Relaxed structures from a DFT study of CCO adsorbed on Rh(211) precovered with 5.6 O per nm²

They can include metastable forms and reference structures, such as a clean host or a free molecule. Learned potentials proposed many of the starting structures, and made any amorphous part.

A slab (C2O7Rh72), relaxed in rev-vdW-DF2 with the first 36 atoms held:
81
Lattice="10.4379 0 0 -2.0876 10.227 0 0 0 25" pbc="T T F"
Rh 9.394 0.852 6
Rh 7.307 2.557 6
Rh 5.219 4.261 6
Rh 3.131 5.966 6
Rh 1.044 7.67 6
Rh -1.044 9.375 6
Rh 3.479 0 6.778
Rh 1.392 1.704 6.778
Rh -0.696 3.409 6.778
Rh 7.654 5.114 6.778
Rh 5.567 6.818 6.778
Rh 3.479 8.523 6.778
Rh 5.915 0.852 7.556
Rh 3.827 2.557 7.556
Rh 1.74 4.261 7.556
Rh -0.348 5.966 7.556
Rh 8.002 7.67 7.556
Rh 5.915 9.375 7.556
Rh 0 0 8.334
Rh 8.35 1.704 8.334
Rh 6.263 3.409 8.334
Rh 4.175 5.114 8.334
Rh 2.088 6.818 8.334
Rh 0 8.523 8.334
Rh 2.436 0.852 9.112
Rh 0.348 2.557 9.112
Rh 8.698 4.261 9.112
Rh 6.611 5.966 9.112
Rh 4.523 7.67 9.112
Rh 2.436 9.375 9.112
Rh 6.959 0 9.89
Rh 4.871 1.704 9.89
Rh 2.783 3.409 9.89
Rh 0.696 5.114 9.89
Rh -1.392 6.818 9.89
Rh 6.959 8.523 9.89
Rh 9.398 0.843 10.625
Rh 7.293 2.548 10.64
Rh 5.219 4.244 10.631
Rh 3.128 5.955 10.613
Rh 1.021 7.667 10.63
Rh -1.056 9.365 10.712
Rh 9.735 3.397 11.392
Rh 7.649 5.091 11.435
Rh 5.559 6.799 11.418
Rh 3.474 8.521 11.403
Rh 1.361 1.681 11.462
Rh 1.364 10.198 11.46
Rh 5.916 0.864 12.168
Rh 3.845 2.558 12.165
Rh 1.736 4.249 12.151
Rh -0.367 5.974 12.167
Rh 7.999 7.671 12.167
Rh 5.915 9.361 12.183
Rh 8.32 1.719 12.918
Rh 2.13 6.814 12.935
Rh 6.249 3.391 13.023
Rh 4.171 5.106 12.975
Rh 10.404 0.049 13.108
Rh 0.066 8.496 13.138
Rh 6.589 5.884 13.722
Rh 2.487 9.369 13.747
Rh 2.389 0.855 13.774
Rh 0.35 2.632 13.76
Rh 8.658 4.213 13.756
Rh 4.49 7.605 13.814
Rh 4.874 1.741 14.521
Rh 2.849 3.516 14.546
C 2.823 5.577 14.521
Rh 7.127 0.056 14.58
Rh 0.742 5.262 14.572
Rh 8.945 6.812 14.623
Rh 6.898 8.425 14.615
O 9.115 0.119 14.79
O 0.311 7.309 14.866
O -0.469 3.752 15.176
C 3.577 6.547 15.325
O 3.046 1.762 15.401
O 7.16 6.659 15.432
O 3.283 10.217 15.357
O 3.736 6.824 16.476

A slab (C2O7Rh72), relaxed in rev-vdW-DF2 with the first 36 atoms held:
81
Lattice="10.4379 0 0 -2.0876 10.227 0 0 0 25" pbc="T T F"
Rh 9.394 0.852 6
Rh 7.307 2.557 6
Rh 5.219 4.261 6
Rh 3.131 5.966 6
Rh 1.044 7.67 6
Rh -1.044 9.375 6
Rh 3.479 0 6.778
Rh 1.392 1.704 6.778
Rh -0.696 3.409 6.778
Rh 7.654 5.114 6.778
Rh 5.567 6.818 6.778
Rh 3.479 8.523 6.778
Rh 5.915 0.852 7.556
Rh 3.827 2.557 7.556
Rh 1.74 4.261 7.556
Rh -0.348 5.966 7.556
Rh 8.002 7.67 7.556
Rh 5.915 9.375 7.556
Rh 0 0 8.334
Rh 8.35 1.704 8.334
Rh 6.263 3.409 8.334
Rh 4.175 5.114 8.334
Rh 2.088 6.818 8.334
Rh 0 8.523 8.334
Rh 2.436 0.852 9.112
Rh 0.348 2.557 9.112
Rh 8.698 4.261 9.112
Rh 6.611 5.966 9.112
Rh 4.523 7.67 9.112
Rh 2.436 9.375 9.112
Rh 6.959 0 9.89
Rh 4.871 1.704 9.89
Rh 2.783 3.409 9.89
Rh 0.696 5.114 9.89
Rh -1.392 6.818 9.89
Rh 6.959 8.523 9.89
Rh 9.392 0.849 10.624
Rh 5.22 4.242 10.64
Rh 3.125 5.954 10.631
Rh 1.028 7.662 10.635
Rh -1.046 9.364 10.639
Rh 7.305 2.536 10.68
Rh 1.383 1.694 11.414
Rh 9.717 3.387 11.434
Rh 7.641 5.103 11.429
Rh 5.552 6.799 11.416
Rh 3.461 8.502 11.417
Rh 1.386 10.216 11.422
Rh 1.729 4.252 12.146
Rh 5.905 0.861 12.169
Rh 3.838 2.562 12.169
Rh -0.353 5.977 12.169
Rh 8 7.681 12.17
Rh 5.902 9.367 12.179
Rh -2.035 10.217 12.943
Rh 4.171 5.081 13.046
Rh 2.062 6.799 13.028
Rh 0 8.506 13.025
Rh 8.387 1.68 13.078
Rh 6.25 3.413 13.057
Rh 2.394 0.797 13.736
Rh 0.35 2.547 13.737
Rh 8.652 4.227 13.749
Rh 6.566 5.95 13.742
Rh 2.383 9.321 13.737
Rh 4.49 7.638 13.801
Rh 4.862 1.742 14.521
C 2.873 5.662 14.537
Rh -1.358 6.89 14.501
Rh 6.907 0.002 14.585
Rh 2.797 3.502 14.646
Rh 0.75 5.178 14.638
Rh 6.976 8.709 14.578
O 8.778 0.442 14.78
O 7.245 6.95 15.308
O 3.089 1.702 15.366
O 0.95 3.334 15.434
O 9.363 5.135 15.364
C 3.639 6.589 15.36
O 3.079 10.156 15.377
O 3.856 6.833 16.508

A slab (C2O7Rh72), relaxed in rev-vdW-DF2 with the first 36 atoms held:
81
Lattice="10.4379 0 0 -2.0876 10.227 0 0 0 25" pbc="T T F"
Rh 9.394 0.852 6
Rh 7.307 2.557 6
Rh 5.219 4.261 6
Rh 3.131 5.966 6
Rh 1.044 7.67 6
Rh -1.044 9.375 6
Rh 3.479 0 6.778
Rh 1.392 1.704 6.778
Rh -0.696 3.409 6.778
Rh 7.654 5.114 6.778
Rh 5.567 6.818 6.778
Rh 3.479 8.523 6.778
Rh 5.915 0.852 7.556
Rh 3.827 2.557 7.556
Rh 1.74 4.261 7.556
Rh -0.348 5.966 7.556
Rh 8.002 7.67 7.556
Rh 5.915 9.375 7.556
Rh 0 0 8.334
Rh 8.35 1.704 8.334
Rh 6.263 3.409 8.334
Rh 4.175 5.114 8.334
Rh 2.088 6.818 8.334
Rh 0 8.523 8.334
Rh 2.436 0.852 9.112
Rh 0.348 2.557 9.112
Rh 8.698 4.261 9.112
Rh 6.611 5.966 9.112
Rh 4.523 7.67 9.112
Rh 2.436 9.375 9.112
Rh 6.959 0 9.89
Rh 4.871 1.704 9.89
Rh 2.783 3.409 9.89
Rh 0.696 5.114 9.89
Rh -1.392 6.818 9.89
Rh 6.959 8.523 9.89
Rh 9.399 0.849 10.646
Rh 7.297 2.536 10.638
Rh 3.133 5.961 10.629
Rh 1.033 7.66 10.636
Rh 5.208 4.247 10.656
Rh -1.049 9.354 10.691
Rh 1.388 1.695 11.437
Rh 9.726 3.398 11.441
Rh 7.639 5.099 11.384
Rh 5.55 6.802 11.442
Rh 3.471 8.526 11.423
Rh 1.374 10.212 11.401
Rh 5.935 9.395 12.146
Rh 5.901 0.835 12.182
Rh 3.811 2.577 12.186
Rh 1.75 4.278 12.211
Rh -0.343 5.957 12.169
Rh 7.969 7.681 12.186
Rh 2.158 6.824 12.925
Rh 0.002 0.007 13.048
Rh 8.371 1.714 13.042
Rh 6.253 3.363 13.02
Rh 4.162 5.107 12.988
Rh 0.014 8.454 13.083
Rh 0.332 2.538 13.729
Rh 8.693 4.281 13.744
Rh 6.55 5.913 13.735
Rh 2.417 9.367 13.745
Rh 2.387 0.815 13.774
Rh 4.499 7.643 13.753
Rh 6.945 8.513 14.468
Rh 4.9 10.222 14.52
Rh 4.905 1.669 14.611
C 6.966 2.099 14.567
Rh 0.781 5.444 14.622
Rh 8.904 6.811 14.569
Rh 2.816 3.525 14.669
O 0.299 7.372 14.817
O 3.613 0.212 15.182
O 7.747 5.35 15.202
O 0.969 3.613 15.268
O 5.238 8.495 15.429
O 4.295 3.162 15.691
C 7.442 2.491 15.785
O 7.788 2.768 16.854

A slab (O6Rh72), relaxed in rev-vdW-DF2 with the first 36 atoms held:
78
Lattice="10.4379 0 0 -2.0876 10.227 0 0 0 25" pbc="T T F"
Rh 9.394 0.852 6
Rh 7.307 2.557 6
Rh 5.219 4.261 6
Rh 3.131 5.966 6
Rh 1.044 7.67 6
Rh -1.044 9.375 6
Rh 3.479 0 6.778
Rh 1.392 1.704 6.778
Rh -0.696 3.409 6.778
Rh 7.654 5.114 6.778
Rh 5.567 6.818 6.778
Rh 3.479 8.523 6.778
Rh 5.915 0.852 7.556
Rh 3.827 2.557 7.556
Rh 1.74 4.261 7.556
Rh -0.348 5.966 7.556
Rh 8.002 7.67 7.556
Rh 5.915 9.375 7.556
Rh 0 0 8.334
Rh 8.35 1.704 8.334
Rh 6.263 3.409 8.334
Rh 4.175 5.114 8.334
Rh 2.088 6.818 8.334
Rh 0 8.523 8.334
Rh 2.436 0.852 9.112
Rh 0.348 2.557 9.112
Rh 8.698 4.261 9.112
Rh 6.611 5.966 9.112
Rh 4.523 7.67 9.112
Rh 2.436 9.375 9.112
Rh 6.959 0 9.89
Rh 4.871 1.704 9.89
Rh 2.783 3.409 9.89
Rh 0.696 5.114 9.89
Rh -1.392 6.818 9.89
Rh 6.959 8.523 9.89
Rh 9.385 0.833 10.631
Rh 7.291 2.55 10.638
Rh 5.214 4.261 10.643
Rh 1.035 7.663 10.641
Rh 3.108 5.957 10.687
Rh -1.065 9.38 10.662
Rh 1.364 1.676 11.446
Rh 9.731 3.395 11.38
Rh 7.652 5.098 11.437
Rh 5.56 6.798 11.408
Rh 3.463 8.498 11.416
Rh 1.388 10.224 11.42
Rh 5.915 0.857 12.163
Rh 3.851 2.57 12.159
Rh 1.756 4.244 12.184
Rh -0.353 5.964 12.177
Rh 8.027 7.653 12.175
Rh 5.918 9.349 12.184
Rh 8.305 1.708 12.912
Rh 6.253 3.395 13.028
Rh 4.18 5.12 13.042
Rh 0.005 8.6 12.952
Rh 10.404 0.006 13.087
Rh 2.04 6.85 13.132
Rh 0.332 2.55 13.709
Rh 8.663 4.179 13.747
Rh 6.603 5.878 13.733
Rh 4.515 7.619 13.687
Rh 2.465 9.365 13.737
Rh 2.41 0.85 13.759
Rh 4.926 1.713 14.514
Rh 2.817 3.429 14.46
Rh 7.153 0.021 14.581
Rh 0.688 4.967 14.571
Rh -1.146 6.915 14.604
Rh 7.01 8.425 14.586
O 9.12 0.127 14.79
O 0.837 6.888 14.828
O -0.531 3.547 15.196
O 7.462 6.688 15.315
O 3.3 10.171 15.349
O 3.113 1.768 15.408
